Relaxed structures: P6/mmm MgB2(10-11) on I4/m Nb5Se4(110)

7 cells of MgB2(10-11) on 4 of Nb5Se4(110), with [4-51-3] along [1-13]; the film is strained by +4.7% and −2.1% in the plane and −1.2% along its normal. The learned potential PET-MAD placed the film on the substrate, for up to three pairs of terminations. DFT then relaxed up to 6 Å on each side of the interface, with the rest of the substrate held and the rest of the film rigid, and the same atoms of each slab alone.

The interface (84 B, 42 Mg, 40 Nb and 32 Se atoms), relaxed in r2SCAN+rVV10:
198
Lattice="5.1664 7.0034 0 -8.6107 7.0034 0 0 0 38.4" pbc="T T F"
Se -3.444 5.51 6.915
Se 0 5.51 6.915
Se 3.444 5.51 6.915
Se -1.722 12.514 6.915
Nb 0 0.494 7.344
Nb -5.166 7.498 7.344
Nb -1.722 7.498 7.344
Nb 1.723 7.498 7.344
Se -1.721 2.446 7.61
Se 1.724 2.446 7.61
Se -3.443 9.45 7.61
Se 0.002 9.45 7.61
Nb -5.165 4.702 8.858
Nb -1.721 4.702 8.858
Nb 1.723 4.702 8.858
Nb -3.443 11.705 8.858
Nb -6.888 6.944 9.328
Nb -3.443 6.944 9.328
Nb 0.001 6.944 9.328
Nb 3.445 6.944 9.328
Nb 0 2.243 9.71
Nb -5.166 9.246 9.71
Nb -1.722 9.246 9.71
Nb 1.722 9.246 9.71
Se -3.444 4.592 10.903
Se 0 4.592 10.903
Se -5.166 11.595 10.903
Se -1.722 11.596 10.903
Nb -5.166 6.522 11.527
Nb -1.722 6.522 11.527
Nb 1.722 6.522 11.527
Nb -3.444 13.525 11.527
Se -1.722 1.567 11.654
Se -6.889 8.57 11.654
Se -3.444 8.57 11.654
Se 0 8.57 11.654
Se -5.166 5.437 13.895
Se -1.722 5.437 13.895
Se 1.722 5.437 13.895
Se -3.444 12.44 13.895
Nb -6.889 7.485 14.023
Nb -3.444 7.485 14.023
Nb 0 7.485 14.023
Nb 3.444 7.485 14.023
Se 1.732 9.42 14.617
Se 0.023 2.398 14.685
Se -5.157 9.398 14.717
Se -1.752 9.443 14.652
Nb -3.447 4.766 15.8
Nb -0.002 4.769 15.774
Nb 3.424 4.773 15.848
Nb -1.712 11.808 15.822
Nb -1.734 7.036 16.185
Nb 1.721 7.024 16.244
Nb -0.009 0.026 16.295
Nb -5.155 7.045 16.318
Nb -0.015 9.337 16.613
Nb -1.75 2.3 16.664
Nb -6.873 9.311 16.733
Nb -3.396 9.301 16.748
Se -1.689 4.585 17.86
Se 1.67 4.712 17.904
Se -5.101 4.755 17.908
Se -3.452 11.718 17.869
Nb -0.211 6.642 18.378
Se -0.055 1.627 18.528
Nb -3.123 6.638 18.505
Se 1.666 8.53 18.525
Se -1.585 8.883 18.649
Nb -6.981 6.579 18.736
Se -5.08 8.511 18.76
Nb 3.39 6.466 18.945
B -1.663 6.677 20.595
B 2.812 4.699 20.681
B -6.367 5.679 20.716
B -1.559 9.621 20.677
B 3.071 7.672 20.821
B -6.181 8.682 20.76
B -2.054 3.663 20.901
Mg -4.449 3.932 20.901
Mg 0.289 4.95 20.914
Mg 0.522 7.882 21.018
Mg -3.938 9.96 20.997
Mg 0.018 1.907 21.078
Mg -4.202 6.917 21.133
Mg -3.578 12.885 21.131
B 2.142 3.252 21.23
B -2.337 5.226 21.192
B -1.756 11.182 21.236
B 2.411 6.209 21.269
B -6.686 7.219 21.303
B -2.102 8.181 21.347
B -2.461 2.188 21.372
B 1.044 3.329 22.73
B -3.423 5.3 22.742
B 1.267 6.322 22.733
B -7.804 7.328 22.785
B -3.141 8.309 22.763
B 1.513 9.334 22.769
B -2.864 11.308 22.76
Mg 3.176 4.577 23.11
Mg -5.932 5.564 23.117
Mg -1.293 6.578 23.077
Mg -5.669 8.597 23.137
Mg -1.011 9.576 23.103
Mg -1.462 3.576 23.176
Mg 3.435 7.579 23.164
B -4.076 3.865 23.429
B 0.632 4.868 23.419
B 0.871 7.863 23.43
B -3.562 9.861 23.441
B 0.4 1.877 23.455
B -3.809 6.851 23.469
B -3.277 12.864 23.466
B -0.708 1.974 24.838
B -0.467 4.983 24.825
B 4.208 5.968 24.834
B -4.899 6.966 24.832
B -0.231 7.973 24.823
B -4.653 9.984 24.822
B 0.013 10.975 24.827
Mg 1.401 3.256 25.193
Mg -3.03 5.247 25.188
Mg 1.643 6.249 25.188
Mg -7.447 7.254 25.201
Mg -2.783 8.251 25.191
Mg 1.881 9.253 25.199
Mg -2.53 11.25 25.198
B -1.166 3.521 25.55
B -5.594 5.522 25.55
B -0.92 6.522 25.55
B 3.754 7.523 25.55
B -5.348 8.523 25.55
B -0.674 9.524 25.55
B -5.102 11.525 25.55
B -2.27 3.644 26.943
B 2.405 4.645 26.943
B -6.698 5.645 26.943
B -2.024 6.646 26.943
B 2.651 7.646 26.943
B -6.452 8.647 26.943
B -1.778 9.647 26.943
Mg -0.384 1.914 27.267
Mg -4.812 3.915 27.267
Mg -0.138 4.916 27.267
Mg -4.566 6.917 27.267
Mg 0.108 7.917 27.267
Mg -4.32 9.918 27.267
Mg -4.074 12.919 27.267
B 1.716 3.196 27.629
B -2.713 5.197 27.629
B 1.962 6.197 27.629
B -7.141 7.198 27.629
B -2.467 8.198 27.629
B 2.208 9.199 27.629
B -2.221 11.2 27.629
B 0.611 3.305 29.038
B -3.818 5.306 29.038
B 0.857 6.306 29.038
B -8.246 7.307 29.038
B -3.572 8.307 29.038
B 1.103 9.308 29.038
B -3.325 11.309 29.038
Mg -1.929 3.592 29.286
Mg 2.745 4.592 29.286
Mg -6.358 5.593 29.286
Mg -1.683 6.593 29.286
Mg 2.991 7.594 29.286
Mg -6.112 8.594 29.286
Mg -1.437 9.595 29.286
B 0.001 1.848 29.713
B -4.427 3.849 29.713
B 0.247 4.849 29.713
B -4.181 6.85 29.713
B 0.493 7.851 29.713
B -3.935 9.852 29.713
B -3.689 12.853 29.713
B -1.13 1.97 31.247
B -0.884 4.972 31.247
B 3.791 5.972 31.247
B -5.312 6.973 31.247
B -0.638 7.973 31.247
B -5.066 9.974 31.247
B -0.392 10.975 31.247
Mg 1.009 3.255 31.475
Mg -3.42 5.255 31.475
Mg 1.255 6.256 31.475
Mg -7.848 7.256 31.475
Mg -3.174 8.257 31.475
Mg 1.501 9.257 31.475
Mg -2.928 11.258 31.475
B -1.465 3.51 31.607
B 3.209 4.511 31.607
B -5.894 5.511 31.607
B -1.219 6.512 31.607
B 3.455 7.512 31.607
B -5.648 8.513 31.607
B -0.973 9.513 31.607

The strained slab of P6/mmm MgB2(10-11) alone (84 B and 42 Mg atoms), relaxed in r2SCAN+rVV10:
126
Lattice="5.1664 7.0034 0 -8.6107 7.0034 0 0 0 24" pbc="T T F"
B -1.997 3.664 6.577
B 2.677 4.664 6.576
B -6.426 5.664 6.577
B -1.752 6.665 6.577
B 2.923 7.665 6.577
B -6.18 8.666 6.577
B -1.505 9.666 6.577
Mg -0.041 1.916 6.746
Mg -4.47 3.917 6.746
Mg 0.205 4.917 6.746
Mg -4.224 6.918 6.746
Mg 0.45 7.919 6.746
Mg -3.978 9.92 6.746
Mg -3.732 12.921 6.746
B -2.568 2.199 6.927
B 2.106 3.2 6.927
B -2.322 5.201 6.927
B 2.352 6.201 6.927
B -6.751 7.202 6.927
B -2.077 8.202 6.927
B -1.83 11.203 6.927
B 0.992 3.316 8.518
B -3.436 5.317 8.518
B 1.238 6.318 8.518
B -7.864 7.318 8.518
B -3.19 8.319 8.518
B 1.485 9.319 8.518
B -2.944 11.32 8.518
Mg -1.494 3.57 8.91
Mg 3.181 4.57 8.91
Mg -5.922 5.57 8.91
Mg -1.248 6.571 8.91
Mg 3.427 7.572 8.91
Mg -5.676 8.572 8.91
Mg -1.002 9.572 8.91
B 0.399 1.855 9.173
B -4.03 3.856 9.173
B 0.645 4.857 9.172
B -3.783 6.858 9.172
B 0.891 7.859 9.173
B -3.537 9.86 9.172
B -3.292 12.861 9.173
B -0.713 1.965 10.598
B -0.467 4.966 10.598
B 4.207 5.967 10.598
B -4.896 6.967 10.598
B -0.221 7.967 10.598
B -4.649 9.968 10.598
B 0.025 10.969 10.598
Mg 1.403 3.243 10.953
Mg -3.025 5.244 10.953
Mg 1.649 6.244 10.953
Mg -7.453 7.245 10.953
Mg -2.779 8.245 10.953
Mg 1.896 9.246 10.953
Mg -2.533 11.246 10.953
B -1.154 3.515 11.305
B -5.582 5.516 11.305
B -0.908 6.516 11.305
B 3.766 7.517 11.305
B -5.336 8.517 11.305
B -0.662 9.518 11.305
B -5.09 11.518 11.305
B -2.258 3.638 12.698
B 2.417 4.638 12.698
B -6.686 5.639 12.698
B -2.012 6.639 12.698
B 2.663 7.64 12.698
B -6.44 8.64 12.698
B -1.766 9.641 12.698
Mg -0.372 1.908 13.023
Mg -4.8 3.909 13.023
Mg -0.126 4.909 13.023
Mg -4.554 6.91 13.023
Mg 0.12 7.911 13.023
Mg -4.308 9.912 13.023
Mg -4.062 12.913 13.023
B 1.728 3.189 13.384
B -2.701 5.19 13.384
B 1.974 6.191 13.384
B -7.129 7.191 13.384
B -2.455 8.192 13.384
B 2.22 9.192 13.384
B -2.209 11.193 13.384
B 0.623 3.299 14.793
B -3.806 5.3 14.793
B 0.869 6.3 14.793
B -8.234 7.301 14.793
B -3.56 8.301 14.793
B 1.115 9.302 14.793
B -3.313 11.303 14.793
Mg -1.917 3.585 15.041
Mg 2.757 4.586 15.041
Mg -6.346 5.586 15.041
Mg -1.671 6.587 15.041
Mg 3.003 7.587 15.041
Mg -6.099 8.588 15.041
Mg -1.425 9.588 15.041
B 0.013 1.841 15.468
B -4.415 3.842 15.468
B 0.259 4.843 15.468
B -4.169 6.844 15.468
B 0.505 7.844 15.468
B -3.923 9.845 15.468
B -3.677 12.847 15.468
B -1.118 1.964 17.002
B -0.872 4.965 17.002
B 3.803 5.966 17.002
B -5.3 6.966 17.002
B -0.626 7.967 17.002
B -5.054 9.968 17.002
B -0.38 10.968 17.002
Mg 1.021 3.248 17.23
Mg -3.408 5.249 17.23
Mg 1.267 6.25 17.23
Mg -7.836 7.25 17.23
Mg -3.162 8.251 17.23
Mg 1.513 9.251 17.23
Mg -2.916 11.252 17.23
B -1.453 3.504 17.362
B 3.221 4.504 17.362
B -5.881 5.505 17.362
B -1.207 6.505 17.362
B 3.467 7.506 17.362
B -5.636 8.506 17.362
B -0.961 9.507 17.362
